Relaxed structures from a DFT study of CH2OH adsorbed on Rh(111) precovered with 6.0 Cl per nm²

They can include metastable forms and reference structures, such as a clean host or a free molecule. Learned potentials proposed many of the starting structures, and made any amorphous part.

A slab (CCl6H3ORh64), relaxed in rev-vdW-DF2 with the first 32 atoms held:
75
Lattice="10.7803 0 0 -5.3901 9.336 0 0 0 22.5" pbc="T T F"
Rh 0 1.556 6
Rh 2.695 1.556 6
Rh 5.39 1.556 6
Rh 8.085 1.556 6
Rh -1.347 3.89 6
Rh 1.347 3.89 6
Rh 4.043 3.89 6
Rh 6.738 3.89 6
Rh -2.695 6.224 6
Rh 0 6.224 6
Rh 2.695 6.224 6
Rh 5.39 6.224 6
Rh -4.043 8.558 6
Rh -1.348 8.558 6
Rh 1.348 8.558 6
Rh 4.043 8.558 6
Rh 1.347 0.778 8.2
Rh 4.043 0.778 8.2
Rh 6.738 0.778 8.2
Rh 9.433 0.778 8.2
Rh 0 3.112 8.2
Rh 2.695 3.112 8.2
Rh 5.39 3.112 8.2
Rh 8.085 3.112 8.2
Rh -1.347 5.446 8.2
Rh 1.347 5.446 8.2
Rh 4.043 5.446 8.2
Rh 6.738 5.446 8.2
Rh -2.695 7.78 8.2
Rh 0 7.78 8.2
Rh 2.695 7.78 8.2
Rh 5.39 7.78 8.2
Rh 2.695 0.019 10.374
Rh 8.09 0.013 10.396
Rh 1.341 2.341 10.419
Rh 4.039 2.346 10.417
Rh 6.726 2.332 10.358
Rh 9.432 2.329 10.357
Rh -2.699 4.685 10.366
Rh -0.009 4.662 10.372
Rh 2.692 4.668 10.368
Rh 5.392 4.665 10.373
Rh -1.336 7.004 10.371
Rh 1.368 7.01 10.402
Rh 4.035 7.014 10.367
Rh 6.724 7.002 10.362
Rh -5.376 9.329 10.375
Rh -0.011 9.333 10.376
Rh 8.081 1.558 12.51
Rh -1.351 3.907 12.517
Rh 4.056 3.875 12.549
Rh 6.72 3.904 12.53
Rh -2.708 6.215 12.522
Rh 0.006 6.216 12.55
Rh 5.398 6.245 12.528
Rh 2.706 6.285 12.54
Rh -4.048 8.559 12.516
Rh -1.337 8.556 12.524
Rh -0.011 1.544 12.55
Rh 5.368 1.545 12.566
Rh 2.684 1.591 12.601
Rh 1.32 3.895 12.572
Rh 1.346 8.559 12.577
Rh 4.068 8.606 12.649
Cl 8.035 3.18 14.399
Cl 4.127 5.46 14.415
Cl -2.784 7.67 14.418
Cl 5.966 0.287 14.552
Cl 0.604 5.095 14.55
C 4.421 9.152 14.625
O -0.32 1.103 14.656
Cl 2.609 1.752 14.923
H 0.63 1.06 14.972
H 5.043 8.391 15.116
H 3.434 9.261 15.095

A slab (CCl6H3ORh64), relaxed in rev-vdW-DF2 with the first 32 atoms held:
75
Lattice="10.7803 0 0 -5.3901 9.336 0 0 0 22.5" pbc="T T F"
Rh 0 1.556 6
Rh 2.695 1.556 6
Rh 5.39 1.556 6
Rh 8.085 1.556 6
Rh -1.347 3.89 6
Rh 1.347 3.89 6
Rh 4.043 3.89 6
Rh 6.738 3.89 6
Rh -2.695 6.224 6
Rh 0 6.224 6
Rh 2.695 6.224 6
Rh 5.39 6.224 6
Rh -4.043 8.558 6
Rh -1.348 8.558 6
Rh 1.348 8.558 6
Rh 4.043 8.558 6
Rh 1.347 0.778 8.2
Rh 4.043 0.778 8.2
Rh 6.738 0.778 8.2
Rh 9.433 0.778 8.2
Rh 0 3.112 8.2
Rh 2.695 3.112 8.2
Rh 5.39 3.112 8.2
Rh 8.085 3.112 8.2
Rh -1.347 5.446 8.2
Rh 1.347 5.446 8.2
Rh 4.043 5.446 8.2
Rh 6.738 5.446 8.2
Rh -2.695 7.78 8.2
Rh 0 7.78 8.2
Rh 2.695 7.78 8.2
Rh 5.39 7.78 8.2
Rh 0.007 0.004 10.366
Rh 5.385 0.013 10.366
Rh 1.335 2.337 10.393
Rh 4.022 2.339 10.373
Rh 6.745 2.334 10.365
Rh -1.339 2.351 10.369
Rh 0.004 4.677 10.4
Rh 2.698 4.659 10.393
Rh 5.384 4.678 10.363
Rh 8.07 4.668 10.378
Rh -1.354 6.995 10.366
Rh 1.355 6.987 10.369
Rh 4.045 7.018 10.375
Rh 6.733 7.006 10.426
Rh -2.688 9.33 10.374
Rh 2.683 9.332 10.365
Rh 5.388 1.544 12.524
Rh -0.01 1.6 12.522
Rh 8.068 1.561 12.52
Rh 4.011 3.87 12.523
Rh 6.735 3.889 12.523
Rh 0.031 6.212 12.526
Rh -1.346 8.562 12.521
Rh 1.354 8.573 12.521
Rh 4.04 8.561 12.525
Rh 2.683 1.55 12.561
Rh -1.357 3.901 12.568
Rh -2.727 6.206 12.573
Rh 2.706 6.229 12.553
Rh 5.379 6.263 12.576
Rh -4.007 8.55 12.569
Rh 1.345 3.9 12.667
Cl 9.288 0.776 14.415
Cl 5.375 3.006 14.422
Cl 0.08 7.843 14.419
Cl -2.093 5.015 14.55
Cl 2.113 0.376 14.599
Cl 4.017 6.299 14.56
C 1.401 4.007 14.79
H 2.465 3.843 15.026
H 1.067 5.021 15.042
H 0.962 2.205 15.344
O 0.552 3.098 15.382

A slab (CCl6H3ORh64), relaxed in rev-vdW-DF2 with the first 32 atoms held:
75
Lattice="10.7803 0 0 -5.3901 9.336 0 0 0 22.5" pbc="T T F"
Rh 0 1.556 6
Rh 2.695 1.556 6
Rh 5.39 1.556 6
Rh 8.085 1.556 6
Rh -1.347 3.89 6
Rh 1.347 3.89 6
Rh 4.043 3.89 6
Rh 6.738 3.89 6
Rh -2.695 6.224 6
Rh 0 6.224 6
Rh 2.695 6.224 6
Rh 5.39 6.224 6
Rh -4.043 8.558 6
Rh -1.348 8.558 6
Rh 1.348 8.558 6
Rh 4.043 8.558 6
Rh 1.347 0.778 8.2
Rh 4.043 0.778 8.2
Rh 6.738 0.778 8.2
Rh 9.433 0.778 8.2
Rh 0 3.112 8.2
Rh 2.695 3.112 8.2
Rh 5.39 3.112 8.2
Rh 8.085 3.112 8.2
Rh -1.347 5.446 8.2
Rh 1.347 5.446 8.2
Rh 4.043 5.446 8.2
Rh 6.738 5.446 8.2
Rh -2.695 7.78 8.2
Rh 0 7.78 8.2
Rh 2.695 7.78 8.2
Rh 5.39 7.78 8.2
Rh 2.687 0.012 10.357
Rh 5.363 0.005 10.377
Rh 8.077 0.01 10.406
Rh 4.034 2.336 10.406
Rh 6.728 2.322 10.371
Rh 9.438 2.323 10.366
Rh 1.349 2.352 10.374
Rh -0.01 4.664 10.37
Rh 2.703 4.669 10.368
Rh 5.397 4.655 10.372
Rh 8.079 4.674 10.371
Rh -1.34 6.997 10.363
Rh 1.35 7.023 10.372
Rh 4.027 7.005 10.403
Rh 6.717 7.003 10.375
Rh 5.388 9.326 10.4
Rh 8.102 1.549 12.529
Rh -1.335 3.904 12.521
Rh 1.347 3.89 12.531
Rh 6.735 3.884 12.529
Rh -2.693 6.206 12.527
Rh -0.017 6.232 12.524
Rh 2.688 6.255 12.527
Rh -4.074 8.54 12.527
Rh -1.357 8.558 12.511
Rh 5.393 1.513 12.648
Rh 0.022 1.562 12.551
Rh 2.7 1.585 12.566
Rh 4.082 3.867 12.565
Rh 5.378 6.204 12.562
Rh 1.315 8.582 12.559
Rh 4.033 8.566 12.6
Cl 8.227 3.131 14.429
Cl 1.279 5.537 14.409
Cl -2.681 7.719 14.404
Cl 1.363 1.72 14.546
C 5.613 0.922 14.628
Cl 4.841 4.978 14.554
O 0.966 9.023 14.666
Cl 3.943 8.696 14.921
H 4.616 0.723 15.043
H 1.913 9.148 14.975
H 6.141 1.714 15.177

A slab (CCl6H3ORh64), relaxed in rev-vdW-DF2 with the first 32 atoms held:
75
Lattice="10.7803 0 0 -5.3901 9.336 0 0 0 22.5" pbc="T T F"
Rh 0 1.556 6
Rh 2.695 1.556 6
Rh 5.39 1.556 6
Rh 8.085 1.556 6
Rh -1.347 3.89 6
Rh 1.347 3.89 6
Rh 4.043 3.89 6
Rh 6.738 3.89 6
Rh -2.695 6.224 6
Rh 0 6.224 6
Rh 2.695 6.224 6
Rh 5.39 6.224 6
Rh -4.043 8.558 6
Rh -1.348 8.558 6
Rh 1.348 8.558 6
Rh 4.043 8.558 6
Rh 1.347 0.778 8.2
Rh 4.043 0.778 8.2
Rh 6.738 0.778 8.2
Rh 9.433 0.778 8.2
Rh 0 3.112 8.2
Rh 2.695 3.112 8.2
Rh 5.39 3.112 8.2
Rh 8.085 3.112 8.2
Rh -1.347 5.446 8.2
Rh 1.347 5.446 8.2
Rh 4.043 5.446 8.2
Rh 6.738 5.446 8.2
Rh -2.695 7.78 8.2
Rh 0 7.78 8.2
Rh 2.695 7.78 8.2
Rh 5.39 7.78 8.2
Rh 2.689 0.009 10.349
Rh 8.085 0.002 10.356
Rh 1.337 2.332 10.383
Rh 4.035 2.329 10.39
Rh 6.727 2.35 10.366
Rh 9.424 2.315 10.377
Rh -2.682 4.66 10.377
Rh 0 4.659 10.406
Rh 2.686 4.679 10.367
Rh 5.376 4.667 10.37
Rh -4.043 7.013 10.366
Rh -1.358 6.993 10.401
Rh 1.332 7.002 10.37
Rh 4.054 7.002 10.371
Rh 0.004 9.324 10.394
Rh 5.381 9.332 10.394
Rh 2.691 1.534 12.535
Rh 8.052 1.57 12.543
Rh 1.366 3.906 12.546
Rh 4.029 3.906 12.548
Rh 6.719 3.89 12.522
Rh -2.684 6.23 12.533
Rh 2.7 6.226 12.519
Rh 5.384 6.245 12.531
Rh 1.324 8.544 12.523
Rh 4.068 8.582 12.541
Rh -0.039 1.591 12.647
Rh 5.39 1.568 12.551
Rh -1.334 3.862 12.552
Rh -0.026 6.226 12.594
Rh -4.067 8.595 12.555
Rh -1.356 8.559 12.559
Cl 6.705 5.518 14.407
Cl 2.782 7.787 14.402
Cl 6.684 1.665 14.542
Cl 2.737 3.814 14.545
Cl -2.694 9.256 14.461
C -0.389 2.132 14.624
O -1.139 3.363 14.656
Cl -0.197 6.193 14.919
H -0.6 4.146 14.975
H 9.764 1.348 15.07
H 0.575 2.249 15.138

A slab (CCl6H3ORh64), relaxed in rev-vdW-DF2 with the first 32 atoms held:
75
Lattice="10.7803 0 0 -5.3901 9.336 0 0 0 22.5" pbc="T T F"
Rh 0 1.556 6
Rh 2.695 1.556 6
Rh 5.39 1.556 6
Rh 8.085 1.556 6
Rh -1.347 3.89 6
Rh 1.347 3.89 6
Rh 4.043 3.89 6
Rh 6.738 3.89 6
Rh -2.695 6.224 6
Rh 0 6.224 6
Rh 2.695 6.224 6
Rh 5.39 6.224 6
Rh -4.043 8.558 6
Rh -1.348 8.558 6
Rh 1.348 8.558 6
Rh 4.043 8.558 6
Rh 1.347 0.778 8.2
Rh 4.043 0.778 8.2
Rh 6.738 0.778 8.2
Rh 9.433 0.778 8.2
Rh 0 3.112 8.2
Rh 2.695 3.112 8.2
Rh 5.39 3.112 8.2
Rh 8.085 3.112 8.2
Rh -1.347 5.446 8.2
Rh 1.347 5.446 8.2
Rh 4.043 5.446 8.2
Rh 6.738 5.446 8.2
Rh -2.695 7.78 8.2
Rh 0 7.78 8.2
Rh 2.695 7.78 8.2
Rh 5.39 7.78 8.2
Rh -0.002 0.005 10.36
Rh 5.377 0.01 10.404
Rh 4.032 2.322 10.371
Rh 6.743 2.335 10.368
Rh 9.422 2.336 10.418
Rh 1.331 2.353 10.372
Rh -0.016 4.665 10.367
Rh 2.696 4.662 10.364
Rh 5.394 4.678 10.381
Rh 8.072 4.666 10.415
Rh -4.038 7 10.36
Rh -1.334 6.991 10.372
Rh 1.341 7.013 10.373
Rh 4.026 6.997 10.367
Rh -2.709 9.33 10.387
Rh 2.702 9.335 10.371
Rh 5.343 1.542 12.533
Rh 1.335 3.891 12.522
Rh 4.024 3.902 12.516
Rh -0.005 6.229 12.527
Rh 2.706 6.227 12.519
Rh 5.387 6.206 12.534
Rh -4.047 8.555 12.504
Rh 4.03 8.553 12.521
Rh 8.101 1.534 12.562
Rh 0.003 1.583 12.564
Rh 2.676 1.564 12.56
Rh 6.752 3.913 12.567
Rh -2.666 6.219 12.558
Rh -1.341 8.55 12.563
Rh 1.353 8.57 12.555
Rh -1.38 3.867 12.66
Cl 5.225 3.128 14.405
Cl 1.455 5.522 14.429
Cl 5.287 7.675 14.419
Cl 7.396 0.356 14.561
Cl 1.369 1.595 14.555
Cl -1.965 7.419 14.595
C -1.53 3.716 14.768
H -1.495 2.648 15.016
H -0.631 4.253 15.104
O 8.072 4.244 15.271
H -2.647 5.222 15.257
